Relaxed crystal structures

WOsB2 (P-6m2), relaxed in r2SCAN:
{"group": "P-6m2", "cell": {"a": 2.9, "c": 5.928}, "sites": [["W", "1a", 0, 0, 0], ["Os", "1b", 0, 0, 0.5], ["B", "2h", "1/3", "2/3", 0.2645]]}

TaW3B4 (Imm2), relaxed in r2SCAN:
{"group": "Imm2", "cell": {"a": 3.134, "b": 3.151, "c": 17.076}, "sites": [["Ta", "2a", 0, 0, 0.178], ["W", "2b", 0, 0.5, 0.428], ["W", "2b", 0, 0.5, 0.8242], ["W", "2a", 0, 0, 0.5708], ["B", "2a", 0, 0, 0.0307], ["B", "2b", 0, 0.5, 0.282], ["B", "2b", 0, 0.5, 0.9691], ["B", "2a", 0, 0, 0.7223]]}

W2B (I4/m), no spin, relaxed in r2SCAN:
{"group": "I4/m", "cell": {"a": 5.57, "c": 4.745}, "sites": [["W", "8h", 0.1768, 0.6639, 0], ["B", "4e", 0, 0, 0.2192]]}

Ta2WB4 (Imm2), relaxed in PBEsol:
{"group": "Imm2", "cell": {"a": 3.231, "b": 3.113, "c": 13.851}, "sites": [["Ta", "2b", 0, 0.5, 0], ["Ta", "2a", 0, 0, 0.1879], ["W", "2a", 0, 0, 0.8157], ["B", "2a", 0, 0, 0.3654], ["B", "2a", 0, 0, 0.6352], ["B", "2b", 0, 0.5, 0.4354], ["B", "2b", 0, 0.5, 0.5653]]}

Ta3W2B12 (R-3m), relaxed in r2SCAN:
{"group": "R-3m", "cell": {"a": 5.278, "c": 19.355}, "sites": [["Ta", "3a", 0, 0, 0], ["Ta", "6c", 0, 0, 0.3366], ["W", "6c", 0, 0, 0.1665], ["B", "36i", 0.3331, -0.0036, 0.0865]]}

Ta3W2B12 (R-3m), relaxed in r2SCAN:
{"group": "R-3m", "cell": {"a": 5.251, "c": 19.679}, "sites": [["Ta", "3a", 0, 0, 0], ["W", "6c", 0, 0, 0.3352], ["Ta", "6c", 0, 0, 0.1656], ["B", "36i", 0.3341, -0.0043, 0.0842]]}

Ta3W2B12 (P6/mmm), relaxed in r2SCAN:
{"group": "P6/mmm", "cell": {"a": 5.277, "c": 6.449}, "sites": [["Ta", "1a", 0, 0, 0], ["Ta", "2c", "1/3", "2/3", 0], ["W", "2d", "1/3", "2/3", 0.5], ["B", "12n", 0.33, 0, 0.259]]}

Ta3W2B12 (Immm), relaxed in r2SCAN:
{"group": "Immm", "cell": {"a": 9.164, "b": 5.266, "c": 6.457}, "sites": [["Ta", "2c", 0.5, 0.5, 0], ["Ta", "4e", 0.3327, 0, 0], ["W", "4f", 0.1655, 0.5, 0], ["B", "16o", 0.1646, 0.1643, 0.2402], ["B", "8l", 0, 0.3308, 0.2385]]}

Ta3W2B12 (R-3m), relaxed in r2SCAN:
{"group": "R-3m", "cell": {"a": 3.051, "c": 55.898}, "sites": [["Ta", "3a", 0, 0, 0], ["Ta", "6c", 0, 0, 0.0602], ["W", "6c", 0, 0, 0.1179], ["B", "6c", 0, 0, 0.3034], ["B", "6c", 0, 0, 0.3634], ["B", "6c", 0, 0, 0.2432], ["B", "6c", 0, 0, 0.4226], ["B", "6c", 0, 0, 0.1579], ["B", "6c", 0, 0, 0.1885]]}
